Relaxed structures: Fm-3m TiN(100) on Cmce Ba5Sb4(100)

9 cells of TiN(100) on 1 of Ba5Sb4(100), with [01-1] along [010]; the film is strained by +1.4% and +0.9% in the plane and −0.2% along its normal. The learned potential PET-MAD placed the film on the substrate, for up to three pairs of terminations. DFT then relaxed up to 6 Å on each side of the interface, with the rest of the substrate held and the rest of the film rigid, and the same atoms of each slab alone.

The interface (30 Ba, 54 N, 24 Sb and 54 Ti atoms), relaxed in r2SCAN+rVV10:
162
Lattice="9.0642 0 0 0 9.1066 0 0 0 51.2" pbc="T T F"
Sb 9.062 -0.001 6.729
Sb 4.533 4.553 6.733
Ba 2.857 1.688 7.622
Ba 7.39 2.866 7.628
Ba 1.677 6.245 7.623
Ba 6.205 7.418 7.628
Sb 5.549 1.024 10.127
Sb 1.018 3.528 10.124
Sb 8.053 5.58 10.126
Sb 3.52 8.085 10.131
Ba 4.533 4.554 10.219
Ba 9.063 9.105 10.219
Ba 2.992 1.511 12.766
Ba 7.524 3.042 12.766
Ba 1.54 6.064 12.766
Ba 6.072 7.596 12.766
Sb 0 0 13.702
Sb 4.532 4.553 13.702
Sb 4.532 0 15.532
Sb 0 4.553 15.532
Ba 7.524 1.511 16.468
Ba 2.992 3.042 16.468
Ba 6.072 6.064 16.468
Ba 1.54 7.596 16.468
Ba 4.532 0 19.07
Sb 1.024 1.03 19.07
Sb 5.556 3.524 19.07
Ba 0 4.553 19.07
Sb 3.509 5.583 19.07
Sb 8.041 8.077 19.07
Ba 7.524 1.511 21.672
Ba 2.992 3.042 21.672
Ba 6.072 6.064 21.672
Ba 1.54 7.596 21.672
Sb 4.532 0 22.608
Sb 0 4.553 22.608
Sb 0 0 24.438
Sb 4.532 4.553 24.438
Ba 2.992 1.511 25.374
Ba 7.524 3.042 25.374
Ba 1.54 6.064 25.374
Ba 6.072 7.596 25.374
Ba 4.531 4.552 27.872
Ba -0.001 9.104 27.872
Sb 5.556 1.028 28.005
Sb 1.05 3.493 28.041
Sb 8.012 5.61 28.041
Sb 3.506 8.075 28.004
Ba 2.929 1.61 30.42
Ba 6.13 7.492 30.419
Ba 7.518 2.993 30.677
Ba 1.54 6.104 30.677
Sb 4.53 4.55 31.266
Sb 9.062 9.102 31.267
N 1.526 3.002 33.829
N 7.545 3.021 33.761
N 1.508 6.063 33.761
N 7.526 6.082 33.829
N 4.526 9.095 33.845
Ti 0.018 1.474 33.928
Ti 3.047 4.516 33.928
Ti 6.005 4.567 33.927
Ti 9.034 7.611 33.929
Ti 6.024 1.493 34.049
N 4.519 2.966 33.993
Ti 9.059 4.542 33.987
N 4.533 6.117 33.995
Ti 3.028 7.59 34.05
N 1.56 9.102 33.996
N 7.492 9.088 33.994
Ti 3.023 1.497 34.09
Ti 6.028 7.585 34.09
N 9.058 4.542 35.948
N 3.018 1.504 36.025
N 6.034 1.503 36.004
N 9.059 1.528 35.977
Ti 1.5 3.029 36.031
Ti 7.545 3.022 36.007
N 2.994 4.54 35.976
N 6.058 4.543 35.977
Ti 1.506 6.062 36.007
Ti 7.553 6.054 36.031
N 3.019 7.58 36.005
N 6.034 7.58 36.025
N 9.057 7.555 35.977
Ti 4.534 3.079 36.051
Ti 4.518 6.004 36.051
Ti 1.449 9.087 36.053
Ti 4.526 9.095 36.084
Ti 7.603 9.103 36.052
Ti 3.018 1.504 38.109
Ti 6.038 1.508 38.102
Ti 9.059 1.504 38.097
N 1.504 3.024 38.123
N 4.527 3.025 38.134
N 7.55 3.026 38.116
Ti 3.018 4.542 38.097
Ti 6.035 4.541 38.097
Ti 9.059 4.541 38.08
N 1.503 6.057 38.116
N 4.526 6.059 38.134
N 7.549 6.059 38.123
Ti 3.015 7.575 38.102
Ti 6.035 7.579 38.109
Ti 9.059 7.579 38.097
N 1.505 9.095 38.135
N 4.527 9.095 38.143
N 7.548 9.095 38.135
N 3.018 1.505 40.188
N 6.039 1.505 40.188
N 9.061 1.505 40.188
Ti 1.504 3.024 40.215
Ti 4.526 3.024 40.215
Ti 7.547 3.024 40.215
N 3.018 4.541 40.188
N 6.039 4.541 40.188
N 9.061 4.541 40.188
Ti 1.504 6.06 40.215
Ti 4.526 6.06 40.215
Ti 7.547 6.06 40.215
N 3.018 7.577 40.188
N 6.039 7.577 40.188
N 9.061 7.577 40.188
Ti 1.504 9.095 40.215
Ti 4.526 9.095 40.215
Ti 7.547 9.095 40.215
Ti 3.017 1.505 42.288
Ti 6.038 1.505 42.288
Ti 9.059 1.505 42.288
N 1.508 3.023 42.308
N 4.529 3.023 42.308
N 7.55 3.023 42.308
Ti 3.017 4.54 42.288
Ti 6.038 4.54 42.288
Ti 9.059 4.54 42.288
N 1.508 6.058 42.308
N 4.529 6.058 42.308
N 7.55 6.058 42.308
Ti 3.017 7.576 42.288
Ti 6.038 7.576 42.288
Ti 9.059 7.576 42.288
N 1.508 9.094 42.308
N 4.529 9.094 42.308
N 7.55 9.094 42.308
Ti 1.508 3.022 44.277
Ti 4.529 3.022 44.277
Ti 7.551 3.022 44.277
Ti 1.508 6.057 44.277
Ti 4.529 6.057 44.277
Ti 7.551 6.057 44.277
Ti 1.508 9.093 44.277
Ti 4.529 9.093 44.277
Ti 7.551 9.093 44.277
N 3.02 1.506 44.447
N 6.042 1.506 44.447
N 9.063 1.506 44.447
N 3.02 4.542 44.447
N 6.042 4.542 44.447
N 9.063 4.542 44.447
N 3.02 7.577 44.447
N 6.042 7.577 44.447
N 9.063 7.577 44.447

The strained slab of Fm-3m TiN(100) alone (54 N and 54 Ti atoms), relaxed in r2SCAN+rVV10:
108
Lattice="9.0642 0 0 0 9.1066 0 0 0 24" pbc="T T F"
N 1.504 3.022 6.733
N 4.526 3.022 6.733
N 7.547 3.022 6.733
N 1.504 6.057 6.733
N 4.526 6.057 6.733
N 7.547 6.057 6.733
N 1.504 9.093 6.733
N 4.526 9.093 6.733
N 7.547 9.093 6.733
Ti 3.015 1.504 6.892
Ti 6.036 1.504 6.892
Ti 9.058 1.504 6.892
Ti 3.015 4.539 6.892
Ti 6.036 4.539 6.892
Ti 9.058 4.54 6.892
Ti 3.015 7.575 6.892
Ti 6.036 7.575 6.892
Ti 9.058 7.575 6.892
N 3.015 1.504 8.847
N 6.037 1.504 8.847
N 9.058 1.504 8.847
N 3.015 4.54 8.847
N 6.036 4.54 8.847
N 9.058 4.539 8.847
N 3.015 7.575 8.847
N 6.036 7.575 8.847
N 9.058 7.575 8.847
Ti 1.504 3.022 8.908
Ti 4.526 3.022 8.908
Ti 7.547 3.022 8.908
Ti 1.504 6.057 8.908
Ti 4.526 6.057 8.908
Ti 7.547 6.057 8.908
Ti 1.504 9.093 8.908
Ti 4.525 9.093 8.908
Ti 7.547 9.093 8.908
Ti 3.015 1.504 10.947
Ti 6.037 1.504 10.947
Ti 9.058 1.504 10.947
Ti 3.015 4.54 10.947
Ti 6.037 4.54 10.947
Ti 9.058 4.54 10.947
Ti 3.015 7.575 10.947
Ti 6.037 7.575 10.947
Ti 9.058 7.575 10.947
N 1.504 3.022 10.986
N 4.526 3.022 10.986
N 7.547 3.022 10.986
N 1.504 6.058 10.986
N 4.526 6.057 10.986
N 7.547 6.057 10.986
N 1.504 9.093 10.986
N 4.526 9.093 10.986
N 7.547 9.093 10.986
N 3.017 1.504 13.04
N 6.038 1.504 13.04
N 9.059 1.504 13.04
N 3.017 4.539 13.04
N 6.038 4.539 13.04
N 9.059 4.539 13.04
N 3.017 7.575 13.04
N 6.038 7.575 13.04
N 9.059 7.575 13.04
Ti 1.503 3.022 13.067
Ti 4.525 3.022 13.067
Ti 7.546 3.022 13.067
Ti 1.503 6.058 13.067
Ti 4.525 6.058 13.067
Ti 7.546 6.058 13.067
Ti 1.503 9.093 13.067
Ti 4.525 9.093 13.067
Ti 7.546 9.093 13.067
Ti 3.015 1.503 15.14
Ti 6.037 1.503 15.14
Ti 9.058 1.503 15.14
Ti 3.015 4.538 15.14
Ti 6.037 4.538 15.14
Ti 9.058 4.538 15.14
Ti 3.015 7.574 15.14
Ti 6.037 7.574 15.14
Ti 9.058 7.574 15.14
N 1.506 3.021 15.16
N 4.528 3.021 15.16
N 7.549 3.021 15.16
N 1.506 6.056 15.16
N 4.528 6.056 15.16
N 7.549 6.056 15.16
N 1.506 9.092 15.16
N 4.528 9.092 15.16
N 7.549 9.092 15.16
Ti 1.507 3.02 17.129
Ti 4.528 3.02 17.129
Ti 7.549 3.02 17.129
Ti 1.507 6.056 17.129
Ti 4.528 6.056 17.129
Ti 7.549 6.056 17.129
Ti 1.507 9.091 17.129
Ti 4.528 9.091 17.129
Ti 7.549 9.091 17.129
N 3.019 1.504 17.299
N 6.04 1.504 17.299
N 9.062 1.504 17.299
N 3.019 4.54 17.299
N 6.04 4.54 17.299
N 9.062 4.54 17.299
N 3.019 7.575 17.299
N 6.04 7.575 17.299
N 9.062 7.575 17.299
